Relaxed point defects in ZnP2 (P21/c)

Each is one defect in a periodic cell, named by the atoms that it adds and removes. Nearby atoms may have rearranged, and its site needn't be the most stable one. Unless it was free, the lattice is the bulk crystal's, which may come from another functional.

One interstitial P atom (P65Zn32, charge -2, atomic moments summing to 0.5 μB), loosely relaxed in r2SCAN:
97
Lattice="1.6045 7.1817 -7.3627 1.6045 -7.1817 -7.3627 -16.1192 0 -7.3651" pbc="T T T"
Zn -12.844 -1.834 -19.196
P -12.851 1.821 -19.218
P -11.549 0.101 -18.869
P -7.035 -0.098 -17.957
P -10.745 0.484 -16.835
Zn -10.594 2.883 -16.767
P -8.613 -3.141 -16.34
Zn -8.708 -0.649 -16.319
Zn -5.028 1.736 -15.569
P -13.716 -5.426 -15.536
Zn -13.646 -1.769 -15.502
P -4.515 -1.781 -15.452
P -13.678 1.771 -15.525
Zn -13.681 5.398 -15.549
P -12.271 0.122 -15.277
P -3.394 0.069 -15.257
P -12.375 -3.736 -15.183
P -12.35 3.482 -15.21
P -7.811 -3.49 -14.304
P -7.763 3.641 -14.28
P 0.933 -0.107 -14.219
P -7.903 -0.023 -14.158
P -6.705 1.764 -14.013
Zn -6.283 -1.687 -13.915
P -11.568 -4.195 -13.195
P -11.551 3.145 -13.171
P -2.687 3.156 -13.156
Zn -11.445 -6.562 -13.123
Zn -2.578 0.684 -13.081
Zn -11.398 0.789 -13.15
Zn -9.57 -3.025 -12.732
Zn -0.708 -2.891 -12.705
Zn -9.496 4.254 -12.723
P -0.576 -0.493 -12.647
P -9.406 6.735 -12.644
P -9.603 -0.554 -12.484
Zn -5.877 -5.321 -11.89
Zn -5.833 1.87 -11.897
Zn -14.467 -1.829 -11.843
P -5.328 -1.783 -11.776
P -14.463 1.812 -11.819
P -5.304 5.391 -11.78
P -13.017 -3.683 -11.59
P -4.23 -3.645 -11.582
P -13.089 3.478 -11.596
P -4.195 3.535 -11.583
P -12.964 -0.046 -11.506
P -4.282 0.106 -11.487
P -11.197 -1.674 -11.193
P 0.218 -0.123 -10.611
P -8.715 -3.55 -10.537
P 0.13 -3.482 -10.53
P -8.644 -0.04 -10.542
P -8.691 3.669 -10.535
P 0.124 3.693 -10.549
P -7.547 1.825 -10.353
P -7.581 -5.392 -10.311
P 1.538 -1.837 -10.277
Zn 1.542 1.822 -10.304
Zn -7.101 -1.837 -10.241
Zn -7.053 5.343 -10.228
P -3.493 -6.73 -9.469
P -3.495 0.458 -9.453
Zn -3.376 -4.261 -9.422
P -12.382 0.54 -9.431
Zn -12.239 2.924 -9.416
Zn -3.388 2.92 -9.401
P -1.391 -3.078 -8.976
Zn -10.377 -0.651 -8.992
Zn -1.511 -0.682 -9.015
P -1.387 4.09 -8.98
Zn -1.512 6.482 -9.039
P -10.221 -3.122 -8.935
Zn -6.664 1.743 -8.214
P -6.114 -1.793 -8.113
P -13.927 0.104 -7.94
P -5.02 0.071 -7.902
P -5.072 -3.68 -7.833
P -5.097 3.496 -7.813
P -0.592 -3.459 -6.947
P -0.658 -0.087 -6.851
P -0.594 3.717 -6.943
P -9.487 -0.072 -6.837
P -8.386 1.793 -6.659
Zn 0.712 -5.412 -6.595
Zn -7.853 -1.759 -6.553
P 0.726 -1.752 -6.604
Zn 0.738 1.799 -6.559
P 0.729 5.423 -6.604
P -4.309 3.155 -5.776
Zn -4.187 0.694 -5.737
Zn -2.311 -2.88 -5.365
P -2.188 -0.484 -5.302
P -5.89 0.115 -4.143
P -1.402 -0.113 -3.267
Zn -0.074 1.834 -2.952
P -0.09 -1.833 -2.944

Zn in place of one P atom (P63Zn33, charge +1), relaxed in r2SCAN:
96
Lattice="1.6045 7.1817 -7.3627 1.6045 -7.1817 -7.3627 -16.1192 0 -7.3651" pbc="T T T"
Zn -12.83 -1.808 -19.204
P -12.854 1.83 -19.192
P -11.522 0.126 -18.857
P -7.029 -0.094 -17.936
P -10.736 0.504 -16.819
Zn -10.628 2.901 -16.762
P -8.622 -3.131 -16.3
Zn -8.756 -0.681 -16.345
P -13.658 -5.43 -15.512
Zn -13.635 -1.786 -15.529
P -13.654 1.74 -15.51
Zn -5.082 1.727 -15.509
Zn -13.623 5.41 -15.537
P -4.508 -1.834 -15.399
P -12.252 0.094 -15.262
P -12.335 -3.721 -15.181
P -3.433 0.049 -15.228
P -12.345 3.461 -15.175
P -7.844 -3.463 -14.258
P -7.849 3.71 -14.268
P -7.892 -0.073 -14.178
P 0.951 -0.103 -14.213
P -6.825 1.807 -13.984
Zn -6.236 -1.75 -13.827
Zn -11.406 -6.479 -13.081
P -11.546 -4.086 -13.145
Zn -11.41 0.699 -13.088
Zn -2.59 0.662 -13.055
P -11.546 3.096 -13.141
P -2.704 3.14 -13.128
Zn -0.621 -2.922 -12.761
Zn -9.575 -2.884 -12.688
P -0.577 -0.519 -12.66
Zn -9.565 4.298 -12.687
P -9.422 -0.43 -12.627
P -9.405 6.767 -12.621
Zn -6.072 -5.658 -11.881
Zn -3.918 -3.32 -11.937
Zn -14.437 -1.815 -11.855
Zn -5.905 1.908 -11.858
P -14.455 1.83 -11.829
P -5.314 5.392 -11.733
P -13.065 -3.695 -11.586
P -5.417 -1.738 -11.62
P -13.062 3.489 -11.581
P -4.206 3.529 -11.572
P -13.131 0.124 -11.5
P -4.343 0.149 -11.471
P 0.164 -3.505 -10.567
P -8.693 -0.062 -10.571
P 0.219 -0.136 -10.628
P -8.746 -3.491 -10.508
P -8.721 3.687 -10.51
P 0.171 3.681 -10.534
P -7.653 -5.349 -10.258
P 1.545 -1.843 -10.293
P -7.635 1.821 -10.314
Zn 1.538 1.799 -10.273
Zn -7.051 5.324 -10.172
Zn -7.156 -1.799 -10.132
P -12.357 0.507 -9.455
P -3.511 0.457 -9.451
P -3.503 -6.78 -9.417
Zn -12.212 2.902 -9.403
Zn -3.324 2.912 -9.444
Zn -3.252 -4.434 -9.057
P -1.357 -3.086 -9.015
Zn -10.384 -0.67 -8.988
Zn -1.51 -0.68 -9.044
P -1.337 4.076 -8.973
Zn -1.468 6.465 -9.027
P -10.253 -3.13 -8.937
Zn -6.647 1.748 -8.212
P -6.133 -1.803 -8.056
P -13.859 0.105 -7.896
P -5.031 0.051 -7.895
P -5.026 3.464 -7.888
P -5.117 -3.709 -7.784
P -0.505 3.722 -6.955
P -0.59 -3.478 -6.95
P -0.659 -0.114 -6.857
P -9.492 -0.053 -6.827
P -8.4 1.829 -6.674
Zn 0.734 -5.409 -6.599
P 0.734 -1.768 -6.626
Zn 0.744 1.757 -6.595
P 0.777 5.45 -6.615
Zn -7.861 -1.741 -6.499
P -4.071 2.959 -5.961
Zn -4.123 0.582 -5.768
Zn -2.297 -2.926 -5.335
P -2.15 -0.546 -5.287
P -5.85 0.126 -4.132
P -1.371 -0.137 -3.26
P -0.042 -1.842 -2.934
Zn -0.063 1.802 -2.913

Zn in place of one P atom (P63Zn33, charge -1), relaxed in r2SCAN:
96
Lattice="1.6045 7.1817 -7.3627 1.6045 -7.1817 -7.3627 -16.1192 0 -7.3651" pbc="T T T"
Zn -12.842 -1.809 -19.174
P -12.845 1.833 -19.179
P -11.515 0.13 -18.843
P -7.011 -0.068 -17.96
P -10.726 0.514 -16.809
Zn -10.596 2.919 -16.759
Zn -8.724 -0.652 -16.372
P -8.611 -3.115 -16.299
P -13.656 -5.416 -15.5
Zn -13.64 -1.761 -15.509
P -4.518 -1.821 -15.451
P -13.649 1.758 -15.499
Zn -5.043 1.759 -15.518
Zn -13.636 5.424 -15.507
P -12.333 -3.705 -15.17
P -3.43 0.043 -15.233
P -12.244 0.115 -15.249
P -12.333 3.477 -15.171
P -7.815 -3.441 -14.256
P -7.823 3.739 -14.271
P 0.952 -0.109 -14.192
P -7.895 -0.023 -14.214
P -6.803 1.836 -13.987
Zn -6.237 -1.691 -13.885
Zn -11.394 -6.465 -13.072
P -11.535 -4.067 -13.134
Zn -11.396 0.718 -13.07
Zn -2.598 0.672 -13.059
P -11.533 3.118 -13.135
P -2.702 3.143 -13.137
Zn -0.698 -2.957 -12.734
Zn -9.539 -2.875 -12.679
Zn -9.531 4.313 -12.683
P -0.579 -0.525 -12.643
P -9.403 -0.41 -12.64
P -9.377 6.789 -12.644
Zn -5.876 1.922 -11.852
Zn -5.876 -5.484 -11.782
Zn -14.438 -1.796 -11.827
P -5.372 -1.723 -11.773
P -14.447 1.832 -11.815
P -5.277 5.408 -11.756
P -13.061 -3.684 -11.576
P -13.057 3.495 -11.572
P -4.191 3.541 -11.564
Zn -3.939 -3.482 -11.535
P -13.114 0.133 -11.474
P -4.354 0.169 -11.505
P 0.207 -0.141 -10.605
P -8.656 -0.047 -10.587
P -8.706 -3.468 -10.506
P 0.135 -3.502 -10.524
P -8.707 3.708 -10.508
P 0.18 3.685 -10.523
P -7.623 -5.334 -10.273
P 1.533 -1.848 -10.267
P -7.62 1.841 -10.317
Zn 1.533 1.794 -10.265
Zn -7.053 -1.776 -10.234
Zn -7.022 5.358 -10.219
P -3.5 0.449 -9.477
P -3.484 -6.794 -9.377
Zn -3.408 -4.386 -9.399
P -12.336 0.518 -9.431
Zn -12.2 2.915 -9.394
Zn -3.332 2.911 -9.449
P -1.404 -3.15 -8.957
Zn -1.534 -0.745 -9.025
Zn -10.322 -0.621 -8.977
P -1.326 4.056 -8.955
Zn -1.491 6.437 -8.999
P -10.223 -3.092 -8.941
Zn -6.613 1.774 -8.216
P -6.096 -1.818 -8.111
P -13.856 0.12 -7.881
P -5.01 0.054 -7.905
P -5.01 3.497 -7.918
P -5.044 -3.71 -7.821
P -0.568 -3.464 -6.922
P -0.526 3.712 -6.921
P -0.66 -0.116 -6.844
P -9.421 -0.008 -6.81
Zn 0.727 -5.4 -6.581
P 0.755 -1.753 -6.591
Zn 0.736 1.754 -6.582
P -8.327 1.875 -6.616
P 0.766 5.437 -6.583
Zn -7.796 -1.731 -6.531
P -4.233 3.06 -5.925
Zn -4.127 0.694 -5.771
Zn -2.307 -2.917 -5.333
P -2.164 -0.52 -5.276
P -5.806 0.113 -4.086
P -1.383 -0.132 -3.239
P -0.044 -1.831 -2.909
Zn -0.075 1.814 -2.906

Zn in place of one P atom (P63Zn33, charge -3), relaxed in r2SCAN:
96
Lattice="1.6045 7.1817 -7.3627 1.6045 -7.1817 -7.3627 -16.1192 0 -7.3651" pbc="T T T"
Zn -12.848 -1.817 -19.175
P -12.848 1.824 -19.179
P -11.52 0.119 -18.841
P -7.052 -0.09 -17.933
P -10.725 0.493 -16.804
Zn -10.594 2.892 -16.751
P -8.601 -3.141 -16.261
Zn -8.726 -0.691 -16.349
P -13.654 -5.424 -15.501
Zn -13.642 -1.771 -15.507
Zn -5.043 1.745 -15.547
P -13.656 1.752 -15.496
Zn -13.629 5.424 -15.524
P -4.524 -1.823 -15.441
P -12.329 -3.715 -15.164
P -3.417 0.04 -15.239
P -12.255 0.106 -15.248
P -12.336 3.467 -15.17
P -7.816 3.733 -14.282
P -7.767 -3.473 -14.221
P 0.955 -0.096 -14.202
P -7.881 -0.032 -14.202
P -6.791 1.832 -13.988
Zn -6.205 -1.704 -13.825
P -2.711 3.167 -13.17
Zn -11.386 -6.494 -13.071
P -11.526 -4.083 -13.128
Zn -11.394 0.698 -13.072
Zn -2.601 0.705 -13.067
P -11.529 3.104 -13.134
Zn -0.695 -2.936 -12.762
Zn -9.503 -2.903 -12.672
Zn -9.517 4.293 -12.685
P -9.389 6.736 -12.655
P -0.575 -0.51 -12.649
P -9.403 -0.431 -12.634
Zn -14.419 -1.792 -11.822
P -14.448 1.831 -11.816
Zn -5.883 1.974 -11.836
P -5.296 5.448 -11.758
Zn -5.803 -5.182 -11.749
P -5.287 -1.684 -11.738
P -13.056 -3.696 -11.571
Zn -4.022 -3.539 -11.576
P -13.055 3.49 -11.568
P -4.19 3.593 -11.576
P -13.11 0.135 -11.464
P -4.344 0.244 -11.498
P -8.655 -0.072 -10.58
P 0.205 -0.147 -10.604
P -8.679 -3.514 -10.509
P 0.116 -3.503 -10.542
P -8.713 3.694 -10.493
P 0.167 3.686 -10.537
P -7.609 -5.397 -10.306
P 1.527 -1.862 -10.265
Zn -7.023 -1.807 -10.261
P -7.625 1.83 -10.293
Zn 1.527 1.793 -10.266
Zn -7.038 5.37 -10.21
P -3.507 0.49 -9.471
P -3.495 -6.779 -9.41
Zn -3.395 -4.373 -9.443
P -12.321 0.517 -9.432
Zn -12.186 2.908 -9.38
Zn -3.369 2.944 -9.449
P -1.418 -3.164 -8.962
P -10.214 -3.139 -8.964
Zn -1.569 -0.762 -9.039
Zn -10.345 -0.693 -8.986
P -1.335 4.069 -8.96
Zn -1.506 6.457 -9.019
Zn -6.65 1.766 -8.155
P -6.098 -1.816 -8.116
P -5.038 -3.707 -7.866
P -13.846 0.113 -7.888
P -5.008 0.058 -7.892
P -5.028 3.488 -7.896
P -0.526 -3.443 -6.921
P -0.665 -0.113 -6.851
P -9.478 -0.039 -6.863
P -0.51 3.731 -6.933
Zn 0.728 -5.39 -6.578
P 0.782 -1.723 -6.57
Zn 0.729 1.76 -6.581
P 0.781 5.453 -6.593
Zn -7.813 -1.703 -6.54
P -8.332 1.812 -6.531
P -4.202 3.083 -5.913
Zn -4.164 0.718 -5.734
Zn -2.298 -2.922 -5.371
P -2.174 -0.516 -5.283
P -5.883 0.165 -4.1
P -1.378 -0.131 -3.251
P -0.045 -1.838 -2.923
Zn -0.08 1.825 -2.907

Zn in place of one P atom (P63Zn33, charge -2, atomic moments summing to 0.4 μB), relaxed in r2SCAN:
96
Lattice="1.6045 7.1817 -7.3627 1.6045 -7.1817 -7.3627 -16.1192 0 -7.3651" pbc="T T T"
Zn -12.846 -1.812 -19.174
P -12.846 1.831 -19.179
P -11.519 0.126 -18.84
P -7.037 -0.083 -17.947
P -10.727 0.506 -16.806
Zn -10.592 2.91 -16.756
Zn -8.727 -0.67 -16.361
P -8.61 -3.125 -16.282
P -13.655 -5.418 -15.499
Zn -13.641 -1.767 -15.509
Zn -5.046 1.749 -15.54
P -13.652 1.756 -15.499
Zn -13.634 5.423 -15.515
P -4.52 -1.825 -15.444
P -12.25 0.11 -15.251
P -12.328 -3.709 -15.166
P -3.424 0.04 -15.238
P -12.333 3.473 -15.169
P -7.817 3.734 -14.277
P -7.793 -3.463 -14.245
P 0.952 -0.102 -14.197
P -7.886 -0.031 -14.207
P -6.795 1.832 -13.987
Zn -6.219 -1.705 -13.851
P -2.712 3.157 -13.155
Zn -11.392 -6.481 -13.072
P -11.526 -4.075 -13.131
Zn -11.397 0.705 -13.071
Zn -2.602 0.688 -13.064
P -11.527 3.11 -13.134
Zn -9.511 -2.894 -12.671
Zn -0.696 -2.95 -12.746
Zn -9.52 4.304 -12.68
P -0.579 -0.519 -12.647
P -9.404 -0.422 -12.64
P -9.386 6.763 -12.646
Zn -5.802 -5.285 -11.756
Zn -14.432 -1.796 -11.825
P -5.322 -1.704 -11.755
P -14.447 1.834 -11.816
Zn -5.879 1.94 -11.842
P -5.286 5.431 -11.757
P -13.056 -3.688 -11.576
Zn -4.007 -3.535 -11.562
P -13.054 3.494 -11.573
P -4.196 3.566 -11.572
P -13.116 0.133 -11.469
P -4.347 0.206 -11.501
P -8.646 -0.06 -10.591
P 0.205 -0.143 -10.606
P -8.694 -3.499 -10.5
P 0.125 -3.502 -10.528
P -8.708 3.698 -10.496
P 0.173 3.685 -10.529
P -7.611 -5.373 -10.302
P 1.528 -1.854 -10.266
Zn -7.036 -1.801 -10.255
P -7.617 1.835 -10.299
Zn 1.53 1.793 -10.266
Zn -7.029 5.366 -10.214
P -3.505 0.472 -9.473
Zn -3.354 2.93 -9.452
P -3.491 -6.785 -9.397
Zn -3.403 -4.377 -9.425
P -12.33 0.516 -9.434
Zn -12.193 2.911 -9.39
P -1.41 -3.155 -8.954
Zn -1.555 -0.753 -9.033
Zn -10.322 -0.642 -8.986
P -1.331 4.062 -8.957
Zn -1.502 6.446 -9.01
P -10.22 -3.105 -8.95
Zn -6.64 1.768 -8.171
P -6.095 -1.817 -8.119
P -13.854 0.117 -7.887
P -5.01 0.057 -7.896
P -5.02 3.489 -7.904
P -5.044 -3.711 -7.846
P -0.549 -3.452 -6.919
P -0.517 3.722 -6.927
P -0.662 -0.112 -6.85
P -9.451 -0.028 -6.834
Zn 0.727 -5.395 -6.579
P 0.767 -1.738 -6.583
P -8.34 1.835 -6.564
Zn 0.733 1.759 -6.583
P 0.773 5.446 -6.588
Zn -7.799 -1.715 -6.535
P -4.214 3.073 -5.917
Zn -4.14 0.709 -5.751
Zn -2.308 -2.917 -5.349
P -2.167 -0.517 -5.281
P -5.846 0.14 -4.097
P -1.381 -0.133 -3.245
P -0.045 -1.835 -2.914
Zn -0.078 1.819 -2.906

P in place of one Zn atom (P65Zn31, charge +1), loosely relaxed in r2SCAN:
96
Lattice="1.6045 7.1817 -7.3627 1.6045 -7.1817 -7.3627 -16.1192 0 -7.3651" pbc="T T T"
Zn -12.829 -1.807 -19.207
P -12.966 1.791 -19.212
P -11.548 0.159 -18.842
P -7.012 -0.064 -17.958
P -10.768 0.532 -16.797
Zn -10.647 2.937 -16.691
Zn -8.716 -0.601 -16.37
P -8.583 -3.051 -16.311
Zn -5.054 1.744 -15.571
P -13.647 -5.421 -15.505
Zn -13.645 -1.756 -15.487
P -4.507 -1.799 -15.451
P -13.662 1.751 -15.47
Zn -13.557 5.438 -15.543
P -3.403 0.06 -15.266
P -12.37 -3.678 -15.172
P -12.254 0.125 -15.186
P -12.352 3.476 -15.127
P -7.844 -3.453 -14.268
P -7.842 3.716 -14.308
P 0.948 -0.178 -14.23
P -7.864 -0.033 -14.205
P -6.782 1.831 -14.012
Zn -6.239 -1.721 -13.89
P -11.646 -3.949 -13.117
Zn -2.584 0.648 -13.089
P -2.734 3.111 -13.141
P -11.523 3.166 -13.108
Zn -11.42 -6.395 -13.03
Zn -11.338 0.788 -13.004
Zn -0.682 -2.93 -12.718
Zn -9.563 -2.849 -12.685
P -0.569 -0.533 -12.66
Zn -9.521 4.344 -12.702
P -9.376 -0.401 -12.643
P -9.407 6.812 -12.631
P -14.651 -1.914 -11.999
Zn -5.861 -5.315 -11.892
Zn -5.862 1.858 -11.873
P -5.307 -1.795 -11.765
P -14.319 1.765 -11.756
P -5.31 5.379 -11.768
P -13.272 -3.668 -11.594
P -4.213 -3.657 -11.589
P -4.217 3.519 -11.562
P -4.276 0.098 -11.478
P -13.045 3.522 -11.546
P -12.875 0.178 -11.282
P 0.201 -0.171 -10.611
P -8.606 -0.077 -10.598
P 0.12 3.598 -10.564
P -8.714 -3.497 -10.532
P 0.175 -3.539 -10.549
P -8.7 3.693 -10.527
P -7.592 -5.348 -10.335
P 1.546 -1.855 -10.266
P -7.595 1.829 -10.323
Zn -7.049 -1.841 -10.221
Zn 1.507 1.743 -10.221
Zn -7.047 5.349 -10.22
P -3.486 -6.758 -9.473
Zn -3.411 -4.304 -9.437
P -3.491 0.432 -9.435
Zn -3.369 2.889 -9.406
P -12.197 0.702 -9.299
Zn -12.186 3.056 -9.339
P -1.401 -3.159 -9.05
P -10.239 -3.092 -8.983
Zn -1.515 -0.755 -9.025
Zn -10.291 -0.617 -8.973
P -1.34 4.033 -8.96
Zn -1.491 6.436 -9.044
Zn -6.661 1.753 -8.195
P -6.122 -1.798 -8.087
P -5.023 0.064 -7.889
P -13.802 0.158 -7.858
P -5.087 -3.694 -7.822
P -5.069 3.489 -7.824
P -0.738 -3.639 -7.009
P -0.538 3.643 -6.929
P -0.632 -0.201 -6.803
P -9.466 -0.042 -6.81
Zn 0.701 -5.487 -6.65
P 0.623 -1.995 -6.64
P -8.4 1.833 -6.649
P 0.776 5.38 -6.642
Zn -7.851 -1.739 -6.528
Zn 0.789 1.686 -6.496
P -4.295 3.141 -5.782
Zn -4.196 0.681 -5.725
Zn -2.377 -2.934 -5.359
P -2.19 -0.545 -5.289
P -5.892 0.1 -4.14
P -1.322 -0.174 -3.295
P -0.042 -1.945 -2.99
Zn 0.003 1.788 -2.933

P in place of one Zn atom (P65Zn31, charge +3), relaxed in r2SCAN:
96
Lattice="1.6045 7.1817 -7.3627 1.6045 -7.1817 -7.3627 -16.1192 0 -7.3651" pbc="T T T"
Zn -12.836 -1.811 -19.183
P -12.931 1.866 -19.199
P -11.552 0.193 -18.862
P -7.012 -0.101 -17.971
P -10.725 0.534 -16.841
Zn -10.574 2.916 -16.642
Zn -8.712 -0.676 -16.39
P -8.615 -3.163 -16.333
Zn -5.05 1.735 -15.564
P -13.664 -5.429 -15.503
Zn -13.559 -1.776 -15.542
P -13.654 1.751 -15.505
P -4.5 -1.792 -15.445
Zn -13.582 5.402 -15.437
P -12.236 0.118 -15.284
P -12.33 -3.734 -15.21
P -3.395 0.064 -15.25
P -12.336 3.449 -15.131
P -7.834 -3.495 -14.291
P -7.825 3.688 -14.281
P -7.896 -0.067 -14.211
P 0.95 -0.116 -14.204
P -6.792 1.789 -14.013
Zn -6.243 -1.743 -13.896
P -11.577 -3.96 -13.154
Zn -11.322 0.681 -13.159
Zn -2.586 0.671 -13.078
P -11.536 3.063 -13.107
P -2.71 3.128 -13.134
Zn -11.396 -6.41 -13.029
Zn -9.496 -2.89 -12.684
Zn -0.712 -2.889 -12.706
Zn -9.521 4.277 -12.685
P -9.385 -0.457 -12.624
P -0.566 -0.495 -12.643
P -9.425 6.763 -12.637
Zn -5.85 -5.329 -11.881
P -14.541 -1.82 -11.851
Zn -5.855 1.849 -11.88
P -5.307 -1.797 -11.759
P -14.521 1.813 -11.838
P -5.309 5.388 -11.761
P -4.2 -3.652 -11.567
P -13.123 -3.64 -11.572
P -13.08 3.428 -11.57
P -4.214 3.527 -11.571
P -13.172 0.078 -11.502
P -4.274 0.097 -11.482
P -8.62 -0.092 -10.589
P 0.212 -0.121 -10.606
P 0.158 3.666 -10.556
P -8.686 -3.534 -10.53
P 0.139 -3.479 -10.506
P -8.691 3.659 -10.522
P -7.585 -5.39 -10.33
P 1.536 -1.826 -10.258
P -7.587 1.803 -10.327
Zn -7.043 -1.851 -10.211
Zn 1.513 1.793 -10.241
Zn -7.041 5.33 -10.209
P -3.493 -6.727 -9.461
Zn -3.401 -4.266 -9.386
P -12.371 0.382 -9.444
P -3.5 0.447 -9.437
Zn -12.181 2.838 -9.425
Zn -3.39 2.907 -9.414
P -10.187 -3.136 -8.964
Zn -10.294 -0.7 -8.999
Zn -1.514 -0.695 -9.023
P -1.343 4.094 -8.984
Zn -1.517 6.486 -9.012
P -1.36 -3.085 -8.933
Zn -6.657 1.745 -8.197
P -6.123 -1.791 -8.077
P -5.019 0.065 -7.883
P -5.093 -3.686 -7.803
P -13.868 0.124 -7.85
P -5.072 3.494 -7.806
P -0.595 -3.504 -6.893
P -0.579 3.706 -6.944
P -9.508 -0.055 -6.837
P -0.644 -0.097 -6.799
Zn 0.717 -5.433 -6.615
P 0.759 -1.761 -6.615
P -8.397 1.798 -6.648
Zn 0.73 1.787 -6.617
P 0.743 5.409 -6.601
Zn -7.857 -1.735 -6.523
P -4.291 3.145 -5.768
Zn -4.2 0.699 -5.73
Zn -2.356 -2.902 -5.346
P -2.181 -0.515 -5.28
P -5.876 0.101 -4.135
P -1.362 -0.102 -3.277
P -0.051 -1.821 -2.882
Zn -0.089 1.846 -2.886

P in place of one Zn atom (P65Zn31, charge -1), loosely relaxed in r2SCAN:
96
Lattice="1.6045 7.1817 -7.3627 1.6045 -7.1817 -7.3627 -16.1192 0 -7.3651" pbc="T T T"
Zn -12.835 -1.805 -19.193
P -12.847 1.832 -19.184
P -11.517 0.127 -18.846
P -7.112 -0.207 -17.963
P -10.735 0.503 -16.804
Zn -10.618 2.912 -16.733
Zn -8.785 -0.738 -16.352
P -8.634 -3.157 -16.321
Zn -5.084 1.716 -15.681
P -13.656 -5.426 -15.506
Zn -13.639 -1.779 -15.512
P -4.512 -1.8 -15.475
P -13.665 1.741 -15.504
Zn -13.627 5.416 -15.537
P -12.254 0.1 -15.253
P -3.418 0.068 -15.28
P -12.335 -3.719 -15.168
P -12.36 3.458 -15.167
P -7.844 -3.452 -14.263
P -7.885 -0.085 -14.206
P 0.965 -0.098 -14.211
P -7.825 3.692 -14.243
P -6.778 1.784 -14.04
Zn -6.211 -1.748 -13.881
P -2.68 3.101 -13.2
Zn -11.398 -6.493 -13.079
P -11.533 -4.087 -13.135
Zn -11.399 0.693 -13.074
Zn -2.578 0.666 -13.108
P -11.556 3.087 -13.136
Zn -9.545 -2.881 -12.668
Zn -0.623 -2.886 -12.739
P -0.559 -0.498 -12.659
Zn -9.541 4.216 -12.673
P -9.395 -0.42 -12.627
P -9.447 6.667 -12.644
Zn -5.885 1.826 -11.871
P -6.229 -4.799 -11.815
Zn -14.437 -1.819 -11.834
P -5.2 -1.808 -11.783
P -14.456 1.815 -11.823
P -4.002 -3.608 -11.673
P -5.197 5.34 -11.745
P -13.053 -3.698 -11.57
P -4.17 3.418 -11.605
P -13.076 3.482 -11.58
P -13.119 0.116 -11.48
P -4.268 0.144 -11.484
P -8.589 -0.133 -10.586
P 0.222 -0.126 -10.618
P -8.832 -3.496 -10.465
P 0.157 -3.491 -10.533
P -8.703 3.643 -10.502
P 0.149 3.688 -10.54
P -7.801 -5.434 -10.415
Zn -7.01 -1.956 -10.275
P 1.55 -1.833 -10.279
P -7.591 1.785 -10.262
Zn 1.532 1.81 -10.274
Zn -7.006 5.306 -10.267
P -3.493 -6.76 -9.479
Zn -3.375 -4.308 -9.455
P -3.498 0.442 -9.432
P -12.33 0.516 -9.445
Zn -12.221 2.908 -9.407
Zn -3.343 2.883 -9.424
P -1.374 -3.11 -8.975
Zn -1.511 -0.713 -9.033
Zn -10.307 -0.622 -8.964
P -1.351 4.079 -8.962
Zn -1.509 6.479 -9.021
P -10.294 -3.064 -8.863
P -6.139 -1.815 -8.111
Zn -6.666 1.741 -8.097
P -5.099 -3.712 -7.869
P -5.024 0.041 -7.883
P -13.854 0.109 -7.897
P -5.058 3.489 -7.863
P -0.57 -3.462 -6.936
P -0.66 -0.108 -6.85
P -0.507 3.725 -6.944
P -9.45 -0.056 -6.756
Zn 0.733 -5.397 -6.587
P 0.749 -1.751 -6.598
Zn 0.733 1.753 -6.588
P 0.784 5.453 -6.607
Zn -7.81 -1.767 -6.473
P -8.418 1.849 -6.487
P -4.169 3.158 -5.877
Zn -4.201 0.668 -5.704
Zn -2.321 -2.897 -5.358
P -2.18 -0.5 -5.285
P -5.9 0.078 -4.13
P -1.385 -0.132 -3.251
P -0.058 -1.841 -2.928
Zn -0.073 1.806 -2.909
